Relaxed surfaces of PbSn9O20 (P2/m)

Miller indices refer to the conventional cell with roughly a = 10.7 Å, b = 3.2 Å, c = 10.7 Å, beta = 90.1°. A slab's termination, or an adsorbate's site, needn't be the most stable one. Unless it was free, the lattice is the bulk crystal's, which may come from another functional.

A (301) slab (80 O, 4 Pb and 36 Sn atoms), relaxed in r2SCAN+rVV10:
120
Lattice="3.2153 0 0 0 33.7068 0 0 0 27.2572" pbc="T T F"
O 0 33.689 7.085
O 0 6.614 7.199
O 0 13.606 7.186
O 0 20.24 7.173
O 0 27 7.187
Sn 1.608 33.686 8.246
O 1.608 8.784 8.316
O 1.608 11.457 8.329
Sn 1.608 13.562 8.35
Sn 1.608 20.25 8.333
Sn 1.608 26.972 8.347
O 1.608 2.09 8.449
Sn 1.608 6.678 8.36
O 1.608 22.362 8.422
O 1.608 24.856 8.416
O 1.608 31.577 8.44
O 1.608 4.579 8.526
O 1.608 15.659 8.496
O 1.608 18.144 8.47
O 1.608 29.083 8.495
Pb 0 10.12 8.655
Sn 0 23.609 8.699
Sn 0 3.331 8.777
Sn 0 16.905 8.762
Sn 0 30.33 8.76
O 0 33.698 9.676
O 0 6.763 9.806
O 0 13.507 9.796
O 0 20.242 9.782
O 0 26.94 9.794
O 0 16.862 10.744
O 0 23.588 10.681
O 0 30.308 10.745
O 0 3.394 10.759
O 0 10.12 10.761
Pb 0 0.003 11.794
Sn 0 6.782 11.827
Sn 0 13.493 11.819
Sn 0 20.214 11.801
Sn 0 26.934 11.814
O 1.608 5.465 11.924
O 1.608 8.085 11.945
O 1.608 12.181 11.915
O 1.608 14.811 11.931
O 1.608 18.897 11.901
O 1.608 21.527 11.908
O 1.608 25.627 11.915
O 1.608 28.25 11.912
O 1.608 1.41 11.954
Sn 1.608 23.576 12.025
O 1.608 32.304 11.95
Sn 1.608 3.438 12.104
Sn 1.608 10.136 12.084
Sn 1.608 16.854 12.081
Sn 1.608 30.276 12.091
O 0 16.853 13.347
O 0 23.582 13.27
O 0 3.432 13.371
O 0 10.13 13.357
O 0 30.293 13.359
O 0 6.741 13.91
O 0 13.464 13.9
O 0 20.162 13.887
O 0 27.009 13.898
O 0 0.012 13.987
Sn 1.608 0.019 15.232
Sn 1.608 6.74 15.176
Sn 1.608 13.458 15.173
Sn 1.608 20.157 15.153
Sn 1.608 27.025 15.166
O 1.608 2.068 15.349
O 1.608 8.784 15.326
O 1.608 11.414 15.342
O 1.608 15.509 15.312
O 1.608 18.129 15.333
O 1.608 22.185 15.303
O 1.608 24.997 15.307
O 1.608 29.052 15.346
O 1.608 31.674 15.342
O 1.608 4.697 15.356
Sn 0 10.101 15.439
Sn 0 16.812 15.43
Sn 0 30.368 15.444
Sn 0 3.381 15.456
Pb 0 23.591 15.463
O 0 6.732 16.513
O 0 13.475 16.497
O 0 20.201 16.498
O 0 26.993 16.513
O 0 0.006 16.576
O 0 3.352 17.475
O 0 10.088 17.461
O 0 16.832 17.451
O 0 30.361 17.463
O 0 23.604 17.581
Sn 0 6.69 18.495
Sn 0 20.263 18.48
Sn 0 26.972 18.497
Pb 0 13.475 18.602
Sn 0 33.692 18.558
O 1.608 19.015 18.732
O 1.608 1.233 18.835
O 1.608 5.451 18.787
O 1.608 7.935 18.761
O 1.608 21.504 18.808
O 1.608 25.725 18.817
O 1.608 28.219 18.762
O 1.608 32.445 18.842
Sn 1.608 3.344 18.924
Sn 1.608 10.032 18.908
O 1.608 12.137 18.928
O 1.608 14.811 18.941
Sn 1.608 16.917 18.897
Sn 1.608 30.329 18.91
Sn 1.608 23.615 19.012
O 0 3.354 20.084
O 0 9.988 20.071
O 0 16.98 20.058
O 0 30.301 20.07
O 0 23.613 20.172

A (10-3) slab (80 O, 4 Pb and 36 Sn atoms), relaxed in r2SCAN+rVV10:
120
Lattice="3.2153 0 0 0 33.7215 0 0 0 27.3199" pbc="T T F"
O 1.608 3.398 7.024
O 1.608 16.858 7.186
O 1.608 23.545 7.211
O 1.608 30.317 7.194
O 1.608 10.181 7.272
Pb 0 3.387 8.307
Sn 0 16.865 8.344
O 0 1.144 8.393
O 0 5.628 8.434
Sn 0 10.189 8.433
Sn 0 23.56 8.372
O 0 25.678 8.421
O 0 28.177 8.39
Sn 0 30.294 8.355
O 0 12.287 8.534
O 0 14.767 8.523
O 0 18.967 8.491
O 0 21.453 8.513
O 0 32.387 8.533
O 0 8.102 8.58
Sn 1.608 26.931 8.675
Sn 1.608 33.644 8.749
Sn 1.608 6.846 8.79
Sn 1.608 13.525 8.82
Sn 1.608 20.211 8.792
O 1.608 3.391 9.835
O 1.608 16.861 9.794
O 1.608 23.556 9.819
O 1.608 30.299 9.802
O 1.608 10.189 9.883
O 1.608 0.042 10.735
O 1.608 26.967 10.652
O 1.608 6.759 10.778
O 1.608 13.479 10.804
O 1.608 20.202 10.777
Sn 1.608 16.841 11.801
Sn 1.608 23.54 11.842
Sn 1.608 30.4 11.819
O 0 2.083 11.948
Sn 1.608 3.397 11.857
Sn 1.608 10.128 11.896
O 0 15.525 11.929
O 0 18.157 11.927
O 0 24.835 11.924
O 0 29.109 11.938
O 0 31.718 11.914
O 0 4.711 11.958
O 0 8.805 11.982
O 0 11.439 12.028
O 0 22.231 11.969
Sn 0 0.038 12.074
Sn 0 6.759 12.113
Sn 0 13.483 12.146
Sn 0 20.192 12.121
Pb 0 26.973 12.089
O 1.608 0.031 13.34
O 1.608 6.739 13.382
O 1.608 13.479 13.41
O 1.608 20.214 13.387
O 1.608 26.982 13.452
O 1.608 3.38 13.938
O 1.608 16.859 13.868
O 1.608 23.626 13.933
O 1.608 30.362 13.91
O 1.608 10.088 13.979
Sn 0 3.36 15.207
Sn 0 10.081 15.246
Pb 0 16.868 15.231
Sn 0 23.648 15.199
Sn 0 30.357 15.174
O 0 1.314 15.338
O 0 32.402 15.292
O 0 5.408 15.362
O 0 8.036 15.372
O 0 12.123 15.406
O 0 14.731 15.382
O 0 19.005 15.396
O 0 21.609 15.351
O 0 25.684 15.393
O 0 28.315 15.391
Sn 1.608 33.713 15.423
Sn 1.608 6.722 15.462
Sn 1.608 13.441 15.501
Sn 1.608 20.301 15.478
Sn 1.608 26.999 15.519
O 1.608 3.36 16.542
O 1.608 23.639 16.543
O 1.608 30.361 16.516
O 1.608 10.077 16.585
O 1.608 16.873 16.668
O 1.608 33.651 17.437
O 1.608 6.728 17.485
O 1.608 13.541 17.518
O 1.608 20.284 17.501
O 1.608 26.98 17.526
Sn 1.608 3.273 18.53
Sn 1.608 23.63 18.527
Sn 1.608 30.315 18.5
Sn 1.608 10.197 18.571
Sn 1.608 16.91 18.645
O 0 2.017 18.74
O 0 11.453 18.787
O 0 22.388 18.807
O 0 24.874 18.829
O 0 29.074 18.797
O 0 31.553 18.786
O 0 4.492 18.886
O 0 8.975 18.927
O 0 15.663 18.93
O 0 18.163 18.899
Sn 0 20.28 18.948
Sn 0 33.652 18.887
Pb 0 6.732 19.013
Sn 0 13.547 18.965
Sn 0 26.975 18.976
O 1.608 33.659 20.048
O 1.608 13.524 20.126
O 1.608 20.296 20.109
O 1.608 26.982 20.134
O 1.608 6.721 20.296

A (201) slab (60 O, 3 Pb and 27 Sn atoms), relaxed in r2SCAN+rVV10 with the first 47 atoms held:
90
Lattice="3.2153 0 0 0 23.8343 0 0 0 30.2746" pbc="T T F"
O 1.608 7.002 11.592
O 0 15.882 11.645
Sn 0 5.714 11.797
O 1.608 4.42 11.965
O 0 19.378 11.979
Sn 1.608 2.383 12.234
O 1.608 0.346 12.503
O 0 9.222 12.489
Sn 0 22.886 12.671
O 0 12.718 12.823
O 1.608 21.599 12.876
Sn 1.608 19.574 13.246
O 0 2.552 13.527
O 1.608 17.528 13.5
Sn 0 16.244 13.672
O 0 5.969 13.831
O 1.608 14.954 13.852
Sn 1.608 12.93 14.111
O 1.608 10.912 14.414
O 0 19.751 14.532
Pb 0 9.534 14.618
O 0 23.151 14.704
O 1.608 8.155 14.823
Sn 1.608 6.137 15.126
O 1.608 4.113 15.385
O 0 13.098 15.406
Sn 0 2.823 15.565
O 1.608 1.539 15.737
O 0 16.515 15.71
Sn 1.608 23.328 15.991
O 0 6.349 16.414
O 1.608 21.302 16.361
Sn 0 20.015 16.566
O 0 9.845 16.748
O 1.608 18.721 16.734
Sn 1.608 16.684 17.003
O 1.608 14.647 17.272
O 0 23.523 17.258
Sn 0 13.353 17.44
O 0 3.185 17.592
O 1.608 12.066 17.645
Sn 1.608 10.04 18.015
O 1.608 7.994 18.269
O 0 16.853 18.296
Sn 0 6.71 18.441
O 1.608 5.42 18.621
O 0 20.27 18.6
O 0 5.691 7.236
O 0 22.454 8.032
O 1.608 3.303 8.405
Sn 1.608 5.409 8.389
O 1.608 0.833 8.892
Sn 0 2.084 8.937
O 0 15.528 9.059
Sn 1.608 22.531 9.198
O 1.608 20.429 9.403
O 0 5.345 9.765
O 1.608 17.762 9.819
O 0 8.797 9.915
Pb 0 19.122 9.878
Sn 1.608 15.666 10.224
O 1.608 13.573 10.465
O 0 22.677 10.629
O 1.608 11.098 10.777
O 0 2.26 10.913
Sn 0 12.357 10.869
Sn 1.608 8.987 11.101
Sn 1.608 3.438 18.878
O 1.608 1.388 19.296
O 0 10.219 19.301
Pb 0 0.002 19.356
O 0 13.614 19.486
O 1.608 22.569 19.838
Sn 1.608 20.434 20.033
O 0 3.509 20.149
Sn 0 17.068 20.273
O 1.608 18.356 20.335
O 0 6.968 20.463
O 1.608 15.883 20.658
Sn 1.608 13.761 20.927
O 0 20.623 21.184
Sn 0 10.392 21.285
O 1.608 11.683 21.316
O 1.608 9.201 21.671
Sn 1.608 7.052 21.915
O 1.608 4.982 22.143
O 0 13.975 22.073
Sn 0 3.634 22.187
O 1.608 2.465 22.547
O 0 7.266 23.064

A (301) slab (120 O, 6 Pb and 54 Sn atoms), relaxed in r2SCAN+rVV10 with the first 60 atoms held:
180
Lattice="3.2153 0 0 0 33.7068 0 0 0 34.0015" pbc="T T F"
O 0 6.757 14.011
O 0 13.468 13.954
O 0 20.177 14.031
O 0 27.001 13.988
O 0 0.007 14.095
O 1.608 2.078 15.297
Sn 0 3.382 15.276
O 1.608 4.686 15.293
Sn 1.608 6.741 15.315
O 1.608 8.796 15.337
O 1.608 11.404 15.332
Sn 1.608 13.461 15.253
O 1.608 15.522 15.291
Sn 0 16.818 15.302
O 1.608 18.12 15.306
Sn 1.608 20.16 15.336
O 1.608 22.201 15.322
Pb 0 23.594 15.315
O 1.608 24.988 15.307
Sn 1.608 27.029 15.293
O 1.608 29.069 15.323
Sn 0 30.371 15.327
O 1.608 31.666 15.338
Sn 1.608 0.021 15.377
Sn 0 10.1 15.353
O 0 13.475 16.535
O 0 6.725 16.618
O 0 20.188 16.642
O 0 27.012 16.599
O 0 0.014 16.675
O 0 3.356 17.326
O 0 10.065 17.403
O 0 16.889 17.36
O 0 30.351 17.383
O 0 23.601 17.467
Sn 1.608 3.349 18.625
Sn 0 26.976 18.648
O 1.608 1.291 18.705
O 1.608 5.41 18.663
Sn 0 6.706 18.674
O 1.608 8.008 18.679
Sn 1.608 10.048 18.708
O 1.608 12.088 18.695
Pb 0 13.482 18.687
O 1.608 14.876 18.679
Sn 1.608 16.917 18.665
O 1.608 18.956 18.695
Sn 0 20.259 18.699
O 1.608 21.554 18.71
Sn 1.608 23.616 18.749
O 1.608 25.673 18.669
O 1.608 28.281 18.665
Sn 1.608 30.336 18.687
O 1.608 32.39 18.709
Sn 0 33.695 18.725
O 0 3.363 19.907
O 0 10.075 20.014
O 0 16.899 19.971
O 0 23.609 20.047
O 0 30.32 19.99
O 0 33.671 7.15
O 0 13.6 7.221
O 0 26.989 7.246
O 0 6.63 7.265
O 0 20.236 7.274
O 1.608 8.783 8.317
O 1.608 11.455 8.311
Sn 1.608 33.677 8.313
O 1.608 2.087 8.399
Sn 1.608 6.681 8.43
Sn 1.608 13.556 8.385
Sn 1.608 20.245 8.436
O 1.608 22.357 8.41
O 1.608 24.849 8.388
Sn 1.608 26.964 8.407
O 1.608 31.565 8.427
O 1.608 4.576 8.471
O 1.608 15.655 8.463
O 1.608 18.138 8.465
O 1.608 29.074 8.476
Pb 0 10.119 8.619
Sn 0 23.603 8.641
Sn 0 3.329 8.688
Sn 0 16.898 8.712
Sn 0 30.32 8.715
O 0 33.694 9.745
O 0 13.506 9.833
O 0 6.753 9.876
O 0 20.237 9.888
O 0 26.93 9.857
O 0 23.58 10.624
O 0 3.401 10.67
O 0 10.121 10.725
O 0 16.872 10.694
O 0 30.294 10.699
Pb 0 -0.001 11.889
O 1.608 1.412 11.949
Sn 0 6.783 11.918
O 1.608 12.179 11.932
Sn 0 13.491 11.868
O 1.608 14.812 11.93
Sn 0 20.212 11.931
Sn 1.608 23.571 11.945
O 1.608 25.618 11.94
Sn 0 26.927 11.895
O 1.608 28.243 11.942
Sn 1.608 3.439 11.992
O 1.608 5.466 11.953
O 1.608 8.088 11.977
Sn 1.608 10.135 12.038
Sn 1.608 16.852 12.012
O 1.608 18.894 11.971
O 1.608 21.527 11.965
Sn 1.608 30.269 12.026
O 1.608 32.294 11.966
O 0 23.582 13.186
O 0 3.425 13.251
O 0 10.131 13.309
O 0 16.837 13.271
O 0 30.292 13.29
O 0 6.785 20.711
O 0 20.239 20.731
O 0 26.946 20.693
O 0 13.495 20.816
O 0 33.651 20.751
O 1.608 4.782 22.035
Sn 1.608 6.807 21.975
O 1.608 15.549 22.036
O 1.608 18.182 22.03
Sn 1.608 20.225 21.989
Sn 1.608 26.942 21.964
O 1.608 28.988 22.025
O 1.608 31.611 22.049
Sn 1.608 33.638 22.009
O 1.608 1.958 22.052
Pb 0 3.371 22.112
O 1.608 8.834 22.06
Sn 0 10.149 22.107
O 1.608 11.459 22.061
Sn 1.608 13.506 22.057
Sn 0 16.865 22.071
O 1.608 22.265 22.072
Sn 0 23.586 22.133
O 1.608 24.898 22.07
Sn 0 30.293 22.084
O 0 6.783 23.303
O 0 20.205 23.307
O 0 26.956 23.276
O 0 33.676 23.331
O 0 13.497 23.378
O 0 10.147 24.144
O 0 16.839 24.114
O 0 30.323 24.126
O 0 23.571 24.169
O 0 3.383 24.256
Sn 0 0.041 25.313
Sn 0 6.756 25.287
Sn 0 20.178 25.29
Sn 0 13.473 25.36
Pb 0 26.958 25.382
O 1.608 8.002 25.526
O 1.608 18.939 25.536
O 1.608 21.421 25.538
O 1.608 32.501 25.531
O 1.608 1.282 25.602
O 1.608 5.512 25.574
Sn 1.608 10.112 25.594
O 1.608 12.228 25.613
O 1.608 14.72 25.592
Sn 1.608 16.832 25.565
Sn 1.608 23.521 25.616
Sn 1.608 30.396 25.572
Sn 1.608 3.4 25.688
O 1.608 25.622 25.691
O 1.608 28.294 25.684
O 0 16.841 26.727
O 0 30.447 26.736
O 0 10.088 26.755
O 0 23.477 26.78
O 0 3.405 26.852

A (10-3) slab (120 O, 6 Pb and 54 Sn atoms), relaxed in r2SCAN+rVV10 with the first 60 atoms held:
180
Lattice="3.2153 0 0 0 33.7215 0 0 0 34.0613" pbc="T T F"
O 1.608 10.096 14.029
O 1.608 16.854 13.951
O 1.608 30.374 14.015
O 1.608 3.365 14.078
O 1.608 23.624 14.053
Sn 1.608 0.001 15.345
O 0 5.419 15.309
Sn 1.608 6.724 15.282
O 0 8.03 15.299
Sn 0 10.079 15.334
Pb 0 16.862 15.345
O 0 19.014 15.338
Sn 1.608 20.296 15.324
O 0 21.595 15.331
Sn 0 30.363 15.31
O 0 32.419 15.33
O 0 1.305 15.361
Sn 0 3.361 15.381
O 0 12.13 15.36
Sn 1.608 13.428 15.367
O 0 14.71 15.352
Sn 0 23.645 15.357
O 0 25.695 15.392
Sn 1.608 27 15.409
O 0 28.306 15.381
O 1.608 10.1 16.637
O 1.608 30.359 16.613
O 1.608 3.35 16.676
O 1.608 16.87 16.739
O 1.608 23.629 16.661
O 1.608 6.738 17.322
O 1.608 13.508 17.424
O 1.608 20.258 17.385
O 1.608 26.971 17.449
O 1.608 33.701 17.4
O 0 2.013 18.731
Sn 1.608 3.312 18.737
O 0 4.594 18.723
Pb 0 6.746 18.716
O 0 8.898 18.709
Sn 1.608 10.18 18.695
O 0 11.479 18.701
Sn 0 13.529 18.727
Sn 0 20.247 18.681
O 0 22.303 18.7
Sn 1.608 23.607 18.716
O 0 24.91 18.732
O 0 29.024 18.68
Sn 1.608 30.33 18.652
O 0 31.635 18.669
Sn 0 33.685 18.705
O 0 15.579 18.763
Sn 1.608 16.884 18.78
O 0 18.189 18.752
Sn 0 26.967 18.751
O 1.608 13.512 20.032
O 1.608 20.243 19.983
O 1.608 26.956 20.047
O 1.608 33.706 20.008
O 1.608 6.754 20.11
O 1.608 3.374 7.129
O 1.608 16.861 7.235
O 1.608 10.182 7.296
O 1.608 23.557 7.295
O 1.608 30.329 7.271
O 0 1.133 8.395
Pb 0 3.378 8.413
O 0 5.627 8.359
Sn 0 16.868 8.395
O 0 25.682 8.418
O 0 28.178 8.369
Sn 0 30.293 8.434
O 0 8.101 8.533
Sn 0 10.191 8.46
O 0 12.29 8.487
O 0 14.768 8.494
O 0 18.973 8.453
O 0 21.458 8.488
Sn 0 23.567 8.458
Sn 1.608 26.933 8.634
O 0 32.382 8.565
Sn 1.608 6.844 8.693
Sn 1.608 20.215 8.727
Sn 1.608 33.638 8.735
Sn 1.608 13.526 8.756
O 1.608 16.865 9.847
O 1.608 3.392 9.942
O 1.608 10.193 9.91
O 1.608 23.56 9.907
O 1.608 30.284 9.885
O 1.608 26.971 10.611
O 1.608 0.053 10.722
O 1.608 6.731 10.681
O 1.608 13.481 10.739
O 1.608 20.205 10.71
Sn 1.608 10.126 11.941
O 0 15.523 11.947
Sn 1.608 16.84 11.873
O 0 18.158 11.945
Sn 1.608 30.399 11.917
Sn 0 0.037 12.044
O 0 2.079 12.022
Sn 1.608 3.393 11.988
O 0 4.708 12.016
Sn 0 6.756 11.998
O 0 8.799 11.96
O 0 11.439 12.023
Sn 0 20.192 12.033
O 0 22.231 12.008
Sn 1.608 23.543 11.952
O 0 24.839 11.986
Pb 0 26.973 12.03
O 0 29.107 12.004
O 0 31.719 11.956
Sn 0 13.48 12.065
O 1.608 0.02 13.308
O 1.608 6.751 13.259
O 1.608 13.478 13.323
O 1.608 20.212 13.291
O 1.608 26.978 13.386
O 1.608 10.13 20.738
O 1.608 30.352 20.675
O 1.608 3.396 20.77
O 1.608 16.857 20.803
O 1.608 23.588 20.754
Sn 0 3.416 22.028
Sn 0 10.128 21.996
O 0 12.169 22.038
O 0 18.9 22.045
O 0 21.529 22.039
Sn 0 23.571 22.017
Pb 0 30.357 22.031
Sn 1.608 0.065 22.109
O 0 1.377 22.053
O 0 5.451 22.117
O 0 8.085 22.114
Sn 1.608 13.483 22.121
O 0 14.81 22.101
Sn 0 16.852 22.063
Sn 1.608 20.215 22.073
O 0 25.611 22.106
Sn 1.608 26.931 22.144
O 0 28.223 22.058
O 0 32.491 22.075
Sn 1.608 6.769 22.188
O 1.608 10.127 23.323
O 1.608 23.555 23.339
O 1.608 3.404 23.351
O 1.608 16.877 23.38
O 1.608 30.358 23.451
O 1.608 20.217 24.119
O 1.608 0.048 24.154
O 1.608 6.743 24.215
O 1.608 13.416 24.151
O 1.608 27.045 24.177
Sn 1.608 3.393 25.335
Sn 1.608 10.082 25.306
Sn 1.608 23.692 25.326
Sn 1.608 16.764 25.368
Sn 1.608 30.397 25.428
O 0 15.507 25.529
O 0 24.948 25.496
Sn 0 0.041 25.603
O 0 2.151 25.573
O 0 4.635 25.608
O 0 8.84 25.567
O 0 11.318 25.574
Sn 0 13.418 25.601
Pb 0 20.23 25.648
Sn 0 27.037 25.627
O 0 31.648 25.643
Sn 0 6.74 25.666
O 0 17.981 25.703
O 0 22.475 25.666
O 0 29.151 25.692
O 1.608 0.051 26.766
O 1.608 6.748 26.826
O 1.608 13.426 26.765
O 1.608 27.001 26.79
O 1.608 20.235 26.932
